Relaxed structures from a DFT study of a free-standing (111) film of 5 cation layers cut from polar orthorhombic (Pca21) Hf0.5Zr0.5O2; polar axis c, Hf and Zr in alternate planes, at -3% biaxial strain, bare, faces named by its polarization as cut

They can include metastable forms, forms that only their symmetry keeps from distorting, and reference structures, such as a clean host or a free molecule. Many lattices were held, and may come from another functional. Learned potentials proposed many of the starting structures, and made any amorphous part.

A bulk crystal (2 Hf, 8 O and 2 Zr atoms), relaxed in r2SCAN+rVV10 with the lattice of the film's plane held:
12
Lattice="6.9276 0 0 3.4352 6.1645 0 3.4458 1.9608 3.0243" pbc="T T T"
O 4.525 2.63 0.456
O 1.591 1.98 0.575
O 7.086 5.129 0.878
Zr 3.438 1.056 1.329
Hf 8.588 3.853 1.522
Zr 5.259 4.212 1.469
Hf 10.426 7.025 1.632
O 10.226 4.977 1.694
O 6.784 2.861 2.164
O 5.34 6.219 2.361
O 8.494 7.006 2.499
O 9.715 2.58 2.765

A film (10 Hf, 40 O and 10 Zr atoms), relaxed in r2SCAN+rVV10:
60
Lattice="6.9276 0 0 3.4352 6.1645 0 0 0 28" pbc="T T F"
O 8.473 3.7 6.996
O 4.95 3.754 7.036
O 3.228 0.411 7.139
O 6.776 0.405 7.148
Hf 3.262 2.637 7.915
Zr 6.74 2.593 7.917
Hf 4.98 5.641 7.897
Zr 8.436 5.665 7.888
O 4.988 1.661 8.496
O 1.545 1.716 8.635
O 3.215 4.497 8.797
O 6.743 4.498 8.774
O 4.991 5.801 9.993
O 8.433 5.859 10.034
O 3.327 2.43 10.225
O 6.671 2.427 10.204
Hf 6.718 4.639 10.841
Hf 5 1.532 10.95
Zr 1.539 1.562 10.905
Zr 3.263 4.62 10.887
O 8.436 3.717 11.437
O 5.016 3.784 11.621
O 3.242 0.33 11.8
O 6.772 0.357 11.797
O 5.005 1.684 13.029
O 1.545 1.754 13.068
O 3.193 4.424 13.283
O 6.796 4.438 13.342
Zr 3.287 0.47 13.916
Hf 6.744 0.498 13.872
Zr 4.997 3.598 13.975
Hf 8.463 3.552 14.064
O 4.961 5.754 14.47
O 8.486 5.826 14.682
O 6.704 2.324 14.87
O 3.311 2.356 14.876
O 8.47 3.689 16.121
O 5.011 3.775 16.124
O 3.204 0.266 16.338
O 6.84 0.284 16.423
Hf 3.285 2.509 16.956
Zr 6.738 2.485 16.998
Zr 8.457 5.628 17.03
Hf 5.004 5.553 17.128
O 4.988 1.591 17.468
O 1.589 1.66 17.786
O 3.254 4.343 17.947
O 6.774 4.382 17.952
O 5.012 5.693 19.191
O 8.488 5.796 19.151
O 6.654 2.277 19.341
O 3.381 2.297 19.436
Zr 1.536 1.487 19.971
Zr 3.312 4.519 20.048
Hf 6.729 4.556 20.039
Hf 5.027 1.331 20.27
O 8.454 3.601 20.728
O 5.051 3.642 20.865
O 3.356 0.237 21.004
O 6.761 0.293 21.001

A film (10 Hf, 40 O and 10 Zr atoms), relaxed in r2SCAN+rVV10:
60
Lattice="6.9276 0 0 3.4352 6.1645 0 0 0 28" pbc="T T F"
O 4.959 3.735 7.037
O 8.482 3.68 6.992
O 3.235 0.391 7.135
O 6.786 0.388 7.146
Hf 3.27 2.619 7.912
Zr 6.747 2.573 7.915
Hf 4.988 5.623 7.895
Zr 8.445 5.644 7.885
O 4.995 1.64 8.492
O 1.555 1.698 8.634
O 3.221 4.478 8.795
O 6.754 4.48 8.771
O 4.998 5.782 9.99
O 8.444 5.842 10.032
O 3.338 2.414 10.226
O 6.679 2.408 10.2
Hf 6.728 4.621 10.837
Zr 1.549 1.544 10.903
Hf 5.01 1.514 10.949
Zr 3.272 4.601 10.885
O 8.444 3.698 11.433
O 5.028 3.767 11.621
O 3.251 0.311 11.796
O 6.784 0.341 11.796
O 5.015 1.666 13.026
O 1.559 1.737 13.067
O 3.203 4.405 13.278
O 6.809 4.423 13.343
Zr 3.301 0.451 13.913
Hf 6.757 0.482 13.871
Zr 5.008 3.582 13.972
Hf 8.475 3.534 14.064
O 4.972 5.737 14.465
O 8.501 5.81 14.682
O 3.325 2.34 14.875
O 6.716 2.306 14.869
O 8.483 3.672 16.12
O 5.027 3.76 16.123
O 3.217 0.246 16.334
O 6.858 0.269 16.427
Hf 3.3 2.493 16.952
Zr 6.754 2.468 16.999
Zr 8.471 5.613 17.03
Hf 5.019 5.535 17.13
O 5.001 1.574 17.459
O 1.607 1.645 17.788
O 3.268 4.324 17.948
O 6.791 4.366 17.955
O 5.026 5.675 19.193
O 8.507 5.784 19.153
O 6.667 2.255 19.339
O 3.401 2.28 19.442
Zr 1.552 1.47 19.971
Zr 3.331 4.499 20.048
Hf 6.746 4.54 20.042
Hf 5.046 1.313 20.28
O 8.469 3.583 20.725
O 5.07 3.625 20.87
O 3.371 0.218 21.008
O 6.78 0.277 21.007
